Relaxed structures from a DFT study of RhCl(PF3)2 adsorbed on Rh(111) precovered with 12.7 H per nm²

They can include metastable forms and reference structures, such as a clean host or a free molecule. Learned potentials proposed many of the starting structures, and made any amorphous part.

A slab (ClF6H20P2Rh101), relaxed in rev-vdW-DF2 with the first 50 atoms held:
130
Lattice="13.4753 0 0 -6.7377 11.67 0 0 0 25" pbc="T T F"
Rh 0 1.556 6
Rh 2.695 1.556 6
Rh 5.39 1.556 6
Rh 8.085 1.556 6
Rh 10.78 1.556 6
Rh -1.347 3.89 6
Rh 1.348 3.89 6
Rh 4.043 3.89 6
Rh 6.738 3.89 6
Rh 9.433 3.89 6
Rh -2.695 6.224 6
Rh 0 6.224 6
Rh 2.695 6.224 6
Rh 5.39 6.224 6
Rh 8.085 6.224 6
Rh -4.043 8.558 6
Rh -1.347 8.558 6
Rh 1.348 8.558 6
Rh 4.043 8.558 6
Rh 6.738 8.558 6
Rh -5.39 10.892 6
Rh -2.695 10.892 6
Rh 0 10.892 6
Rh 2.695 10.892 6
Rh 5.39 10.892 6
Rh 1.348 0.778 8.2
Rh 4.043 0.778 8.2
Rh 6.738 0.778 8.2
Rh 9.433 0.778 8.2
Rh 12.128 0.778 8.2
Rh 0 3.112 8.2
Rh 2.695 3.112 8.2
Rh 5.39 3.112 8.2
Rh 8.085 3.112 8.2
Rh 10.78 3.112 8.2
Rh -1.347 5.446 8.2
Rh 1.348 5.446 8.2
Rh 4.043 5.446 8.2
Rh 6.738 5.446 8.2
Rh 9.433 5.446 8.2
Rh -2.695 7.78 8.2
Rh 0 7.78 8.2
Rh 2.695 7.78 8.2
Rh 5.39 7.78 8.2
Rh 8.085 7.78 8.2
Rh -4.043 10.114 8.2
Rh -1.347 10.114 8.2
Rh 1.348 10.114 8.2
Rh 4.043 10.114 8.2
Rh 6.738 10.114 8.2
Rh 2.692 9.335 10.348
Rh 0 0.002 10.37
Rh 2.693 0.001 10.367
Rh 8.08 -0.001 10.366
Rh 10.787 0.003 10.358
Rh -1.343 2.336 10.369
Rh 1.35 2.335 10.369
Rh 4.043 2.332 10.371
Rh 6.735 2.334 10.36
Rh 9.432 2.332 10.367
Rh -2.693 4.668 10.361
Rh 0.002 4.669 10.372
Rh 2.696 4.669 10.372
Rh 5.387 4.671 10.374
Rh 8.082 4.67 10.362
Rh -4.045 7.006 10.362
Rh -1.347 7.001 10.362
Rh 1.348 6.999 10.362
Rh 4.04 7.007 10.377
Rh 6.734 7.005 10.369
Rh -5.392 9.338 10.373
Rh -2.695 9.338 10.369
Rh -0.001 9.343 10.385
Rh 5.385 9.335 10.377
Rh -1.334 11.661 10.399
Rh 2.699 10.878 12.528
Rh 8.057 1.544 12.564
Rh -0.007 1.562 12.6
Rh 2.692 1.562 12.601
Rh 5.411 1.556 12.568
Rh 10.769 1.556 12.592
Rh -1.369 3.905 12.597
Rh 1.34 3.897 12.601
Rh 4.037 3.895 12.604
Rh 6.744 3.892 12.598
Rh 9.425 3.925 12.569
Rh -2.73 6.213 12.567
Rh 0.001 6.244 12.594
Rh 5.373 6.244 12.601
Rh 8.099 6.214 12.565
Rh 2.689 6.251 12.567
Rh -4.055 8.546 12.599
Rh -1.352 8.559 12.582
Rh 1.37 8.57 12.559
Rh 3.997 8.585 12.623
Rh 6.71 8.564 12.602
Rh -5.4 10.896 12.6
Rh -2.7 10.899 12.589
Rh 5.366 10.889 12.567
Rh 0.024 10.92 12.68
H 9.439 0.764 13.525
H -1.444 10.073 13.55
H 1.342 0.782 13.579
H 4.062 0.775 13.566
H 12.113 0.776 13.556
H -0.018 3.125 13.572
H 2.686 3.123 13.583
H 5.401 3.115 13.569
H 8.08 3.126 13.556
H 10.758 3.131 13.564
H -1.374 5.459 13.561
H 1.341 5.462 13.561
H 4.038 5.459 13.564
H 6.746 5.45 13.558
H -2.714 7.768 13.563
H 0.016 7.827 13.552
H 5.339 7.809 13.589
H 8.078 7.769 13.563
H -4.057 10.113 13.567
H 6.715 10.118 13.564
Rh 2.569 9.468 14.708
Cl 0.576 10.899 15.027
F 10.916 0.378 15.935
F 3.137 6.483 15.956
F 0.81 7.02 15.98
P 2.206 7.756 16.025
F 5.506 10.063 16.047
P 3.986 10.486 16.034
F 2.271 7.97 17.587
F 3.738 10.414 17.59

A slab (ClF6H20P2Rh101), relaxed in rev-vdW-DF2 with the first 50 atoms held:
130
Lattice="13.4753 0 0 -6.7377 11.67 0 0 0 25" pbc="T T F"
Rh 0 1.556 6
Rh 2.695 1.556 6
Rh 5.39 1.556 6
Rh 8.085 1.556 6
Rh 10.78 1.556 6
Rh -1.347 3.89 6
Rh 1.348 3.89 6
Rh 4.043 3.89 6
Rh 6.738 3.89 6
Rh 9.433 3.89 6
Rh -2.695 6.224 6
Rh 0 6.224 6
Rh 2.695 6.224 6
Rh 5.39 6.224 6
Rh 8.085 6.224 6
Rh -4.043 8.558 6
Rh -1.347 8.558 6
Rh 1.348 8.558 6
Rh 4.043 8.558 6
Rh 6.738 8.558 6
Rh -5.39 10.892 6
Rh -2.695 10.892 6
Rh 0 10.892 6
Rh 2.695 10.892 6
Rh 5.39 10.892 6
Rh 1.348 0.778 8.2
Rh 4.043 0.778 8.2
Rh 6.738 0.778 8.2
Rh 9.433 0.778 8.2
Rh 12.128 0.778 8.2
Rh 0 3.112 8.2
Rh 2.695 3.112 8.2
Rh 5.39 3.112 8.2
Rh 8.085 3.112 8.2
Rh 10.78 3.112 8.2
Rh -1.347 5.446 8.2
Rh 1.348 5.446 8.2
Rh 4.043 5.446 8.2
Rh 6.738 5.446 8.2
Rh 9.433 5.446 8.2
Rh -2.695 7.78 8.2
Rh 0 7.78 8.2
Rh 2.695 7.78 8.2
Rh 5.39 7.78 8.2
Rh 8.085 7.78 8.2
Rh -4.043 10.114 8.2
Rh -1.347 10.114 8.2
Rh 1.348 10.114 8.2
Rh 4.043 10.114 8.2
Rh 6.738 10.114 8.2
Rh 6.732 6.992 10.348
Rh 5.387 9.34 10.346
Rh 5.389 0 10.369
Rh 8.084 -0.001 10.373
Rh 10.777 0.001 10.361
Rh -1.349 2.336 10.366
Rh 1.347 2.334 10.37
Rh 4.043 2.334 10.368
Rh 6.737 2.331 10.37
Rh 9.433 2.332 10.374
Rh 0 4.668 10.371
Rh 2.693 4.668 10.373
Rh 5.389 4.666 10.37
Rh 8.085 4.66 10.368
Rh 10.78 4.666 10.371
Rh -4.042 7.003 10.365
Rh -1.346 7.001 10.372
Rh 1.346 7.002 10.372
Rh 4.039 7.006 10.376
Rh -5.391 9.343 10.351
Rh -2.694 9.338 10.364
Rh 0.001 9.335 10.375
Rh 2.697 9.336 10.373
Rh -6.732 11.667 10.388
Rh -4.057 11.665 10.393
Rh 6.737 8.542 12.487
Rh -4.088 8.575 12.546
Rh 10.781 1.539 12.594
Rh -0.011 1.554 12.586
Rh 2.688 1.552 12.592
Rh 5.38 1.556 12.602
Rh 8.079 1.557 12.604
Rh -1.357 3.895 12.598
Rh 1.34 3.897 12.603
Rh 4.037 3.895 12.598
Rh 6.732 3.895 12.601
Rh 9.425 3.894 12.603
Rh -2.72 6.237 12.597
Rh -0.007 6.233 12.597
Rh 2.703 6.242 12.598
Rh 5.394 6.256 12.566
Rh 8.068 6.261 12.561
Rh -1.369 8.568 12.604
Rh 1.361 8.565 12.6
Rh 4.077 8.587 12.619
Rh -5.394 10.843 12.65
Rh -2.718 10.879 12.565
Rh -0.009 10.895 12.605
Rh 2.711 10.88 12.561
Rh 5.377 10.857 12.574
H 1.335 0.845 13.544
H 6.725 5.471 13.544
H 12.151 0.734 13.557
H 4.01 0.765 13.568
H 6.732 0.78 13.583
H 9.433 0.768 13.562
H -0.014 3.116 13.574
H 2.686 3.12 13.574
H 5.378 3.122 13.579
H 8.078 3.118 13.582
H 10.775 3.113 13.571
H -1.366 5.459 13.569
H 1.342 5.46 13.572
H 4.044 5.464 13.555
H 9.412 5.474 13.565
H -2.727 7.79 13.56
H -0.009 7.788 13.567
H 2.733 7.804 13.585
H -1.374 10.109 13.578
H 1.346 10.114 13.561
Rh 5.624 9.301 14.69
Cl -5.547 10.189 14.952
F 7.14 6.668 15.895
F 2.771 10.4 15.901
F 11.22 0.388 16.034
F 4.763 6.41 16.008
P 5.842 7.56 16
P 4.344 10.485 16.019
F 5.895 7.803 17.557
F 4.439 10.257 17.578

A slab (ClF6H20P2Rh101), relaxed in rev-vdW-DF2 with the first 50 atoms held:
130
Lattice="13.4753 0 0 -6.7377 11.67 0 0 0 25" pbc="T T F"
Rh 0 1.556 6
Rh 2.695 1.556 6
Rh 5.39 1.556 6
Rh 8.085 1.556 6
Rh 10.78 1.556 6
Rh -1.347 3.89 6
Rh 1.348 3.89 6
Rh 4.043 3.89 6
Rh 6.738 3.89 6
Rh 9.433 3.89 6
Rh -2.695 6.224 6
Rh 0 6.224 6
Rh 2.695 6.224 6
Rh 5.39 6.224 6
Rh 8.085 6.224 6
Rh -4.043 8.558 6
Rh -1.347 8.558 6
Rh 1.348 8.558 6
Rh 4.043 8.558 6
Rh 6.738 8.558 6
Rh -5.39 10.892 6
Rh -2.695 10.892 6
Rh 0 10.892 6
Rh 2.695 10.892 6
Rh 5.39 10.892 6
Rh 1.348 0.778 8.2
Rh 4.043 0.778 8.2
Rh 6.738 0.778 8.2
Rh 9.433 0.778 8.2
Rh 12.128 0.778 8.2
Rh 0 3.112 8.2
Rh 2.695 3.112 8.2
Rh 5.39 3.112 8.2
Rh 8.085 3.112 8.2
Rh 10.78 3.112 8.2
Rh -1.347 5.446 8.2
Rh 1.348 5.446 8.2
Rh 4.043 5.446 8.2
Rh 6.738 5.446 8.2
Rh 9.433 5.446 8.2
Rh -2.695 7.78 8.2
Rh 0 7.78 8.2
Rh 2.695 7.78 8.2
Rh 5.39 7.78 8.2
Rh 8.085 7.78 8.2
Rh -4.043 10.114 8.2
Rh -1.347 10.114 8.2
Rh 1.348 10.114 8.2
Rh 4.043 10.114 8.2
Rh 6.738 10.114 8.2
Rh 2.692 9.337 10.346
Rh 0.001 0.001 10.37
Rh 2.694 0 10.368
Rh 8.08 0 10.365
Rh 10.787 0.004 10.357
Rh -1.344 2.338 10.368
Rh 1.349 2.333 10.369
Rh 4.044 2.329 10.369
Rh 6.737 2.335 10.361
Rh 9.433 2.335 10.37
Rh -2.694 4.669 10.371
Rh -0.001 4.67 10.372
Rh 2.695 4.669 10.361
Rh 5.391 4.67 10.364
Rh 8.086 4.671 10.372
Rh -4.044 7.004 10.373
Rh -1.35 7 10.365
Rh 1.346 7.001 10.361
Rh 4.041 7.01 10.365
Rh 6.739 7.005 10.37
Rh -5.39 9.337 10.374
Rh -2.695 9.336 10.371
Rh -0.001 9.343 10.384
Rh 5.386 9.336 10.376
Rh -1.333 11.661 10.401
Rh 2.718 6.235 12.534
Rh 2.7 10.876 12.525
Rh 8.054 1.543 12.562
Rh -0.004 1.562 12.599
Rh 2.696 1.566 12.603
Rh 5.407 1.556 12.572
Rh 10.773 1.553 12.59
Rh -1.352 3.898 12.598
Rh 1.357 3.905 12.599
Rh 4.035 3.925 12.573
Rh 6.717 3.891 12.598
Rh 9.423 3.893 12.599
Rh -2.703 6.227 12.601
Rh 0.009 6.245 12.597
Rh 5.34 6.225 12.57
Rh 8.067 6.23 12.601
Rh -4.056 8.561 12.602
Rh -1.349 8.562 12.581
Rh 1.372 8.567 12.561
Rh 3.998 8.571 12.614
Rh 6.707 8.563 12.602
Rh -5.401 10.898 12.602
Rh -2.699 10.902 12.591
Rh 5.365 10.887 12.566
Rh 0.027 10.919 12.681
H 9.442 0.763 13.521
H -1.436 10.079 13.548
H 1.343 0.788 13.58
H 4.063 0.777 13.57
H 12.115 0.771 13.554
H -0.004 3.124 13.571
H 2.695 3.142 13.575
H 5.386 3.13 13.566
H 8.065 3.11 13.559
H 10.767 3.112 13.572
H 9.414 5.446 13.577
H -1.348 5.46 13.571
H 1.357 5.459 13.551
H 6.701 5.451 13.559
H -2.702 7.785 13.572
H 0.021 7.826 13.556
H 5.328 7.795 13.575
H 8.063 7.786 13.577
H -4.057 10.119 13.575
H 6.704 10.118 13.565
Rh 2.588 9.461 14.701
Cl 0.593 10.89 15.027
F 3.055 6.373 15.707
F 10.966 0.358 15.929
P 2.255 7.711 15.971
P 3.994 10.473 16.045
F 0.807 7.092 16.066
F 5.501 10.011 16.104
F 2.544 7.808 17.519
F 3.699 10.432 17.594

A slab (ClF6H20P2Rh101), relaxed in rev-vdW-DF2 with the first 50 atoms held:
130
Lattice="13.4753 0 0 -6.7377 11.67 0 0 0 25" pbc="T T F"
Rh 0 1.556 6
Rh 2.695 1.556 6
Rh 5.39 1.556 6
Rh 8.085 1.556 6
Rh 10.78 1.556 6
Rh -1.347 3.89 6
Rh 1.348 3.89 6
Rh 4.043 3.89 6
Rh 6.738 3.89 6
Rh 9.433 3.89 6
Rh -2.695 6.224 6
Rh 0 6.224 6
Rh 2.695 6.224 6
Rh 5.39 6.224 6
Rh 8.085 6.224 6
Rh -4.043 8.558 6
Rh -1.347 8.558 6
Rh 1.348 8.558 6
Rh 4.043 8.558 6
Rh 6.738 8.558 6
Rh -5.39 10.892 6
Rh -2.695 10.892 6
Rh 0 10.892 6
Rh 2.695 10.892 6
Rh 5.39 10.892 6
Rh 1.348 0.778 8.2
Rh 4.043 0.778 8.2
Rh 6.738 0.778 8.2
Rh 9.433 0.778 8.2
Rh 12.128 0.778 8.2
Rh 0 3.112 8.2
Rh 2.695 3.112 8.2
Rh 5.39 3.112 8.2
Rh 8.085 3.112 8.2
Rh 10.78 3.112 8.2
Rh -1.347 5.446 8.2
Rh 1.348 5.446 8.2
Rh 4.043 5.446 8.2
Rh 6.738 5.446 8.2
Rh 9.433 5.446 8.2
Rh -2.695 7.78 8.2
Rh 0 7.78 8.2
Rh 2.695 7.78 8.2
Rh 5.39 7.78 8.2
Rh 8.085 7.78 8.2
Rh -4.043 10.114 8.2
Rh -1.347 10.114 8.2
Rh 1.348 10.114 8.2
Rh 4.043 10.114 8.2
Rh 6.738 10.114 8.2
Rh 2.692 9.335 10.347
Rh 0 0.001 10.37
Rh 2.693 0 10.367
Rh 10.787 0.003 10.357
Rh -1.344 2.338 10.369
Rh 1.349 2.335 10.37
Rh 4.042 2.332 10.362
Rh 6.739 2.335 10.35
Rh 9.434 2.335 10.369
Rh -2.694 4.669 10.372
Rh 0 4.669 10.372
Rh 2.693 4.671 10.368
Rh 5.389 4.673 10.364
Rh 8.088 4.672 10.37
Rh -4.043 7.004 10.372
Rh -1.349 7 10.366
Rh 1.347 6.999 10.361
Rh 4.04 7.008 10.376
Rh 6.737 7.005 10.371
Rh -5.391 9.336 10.373
Rh -2.695 9.336 10.369
Rh -0.001 9.342 10.386
Rh 5.385 9.335 10.377
Rh -1.332 11.658 10.398
Rh 1.343 11.668 10.365
Rh 5.409 1.586 12.541
Rh 2.699 10.878 12.527
Rh 8.042 1.548 12.559
Rh -0.004 1.561 12.6
Rh 2.708 1.57 12.599
Rh 10.77 1.552 12.589
Rh -1.356 3.895 12.601
Rh 1.347 3.899 12.605
Rh 4.061 3.879 12.57
Rh 6.701 3.869 12.569
Rh 9.418 3.892 12.604
Rh -2.705 6.227 12.599
Rh 0.005 6.243 12.592
Rh 2.69 6.249 12.567
Rh 5.369 6.227 12.596
Rh 8.07 6.226 12.6
Rh -4.056 8.563 12.603
Rh -1.352 8.564 12.581
Rh 1.372 8.572 12.56
Rh 3.997 8.584 12.621
Rh 6.709 8.566 12.598
Rh -5.398 10.9 12.599
Rh -2.695 10.904 12.592
Rh 5.365 10.888 12.566
Rh 0.023 10.922 12.687
H 9.432 0.765 13.516
H 0.017 7.829 13.549
H 1.348 0.785 13.573
H 4.071 0.793 13.56
H 12.115 0.77 13.555
H -0.006 3.119 13.579
H 2.71 3.121 13.574
H 8.047 3.102 13.556
H 10.761 3.111 13.574
H 4.045 5.443 13.553
H 6.711 5.436 13.559
H 9.417 5.446 13.579
H -1.354 5.461 13.569
H 1.347 5.463 13.564
H -2.702 7.784 13.572
H 5.338 7.803 13.579
H 8.06 7.784 13.573
H -4.056 10.125 13.574
H -1.436 10.08 13.552
H 6.711 10.121 13.561
Rh 2.575 9.469 14.707
Cl 0.581 10.896 15.031
F 10.923 0.381 15.93
F 3.147 6.479 15.943
F 0.822 7.021 15.984
P 2.219 7.753 16.022
F 5.511 10.065 16.049
P 3.992 10.489 16.033
F 2.296 7.962 17.584
F 3.74 10.422 17.588
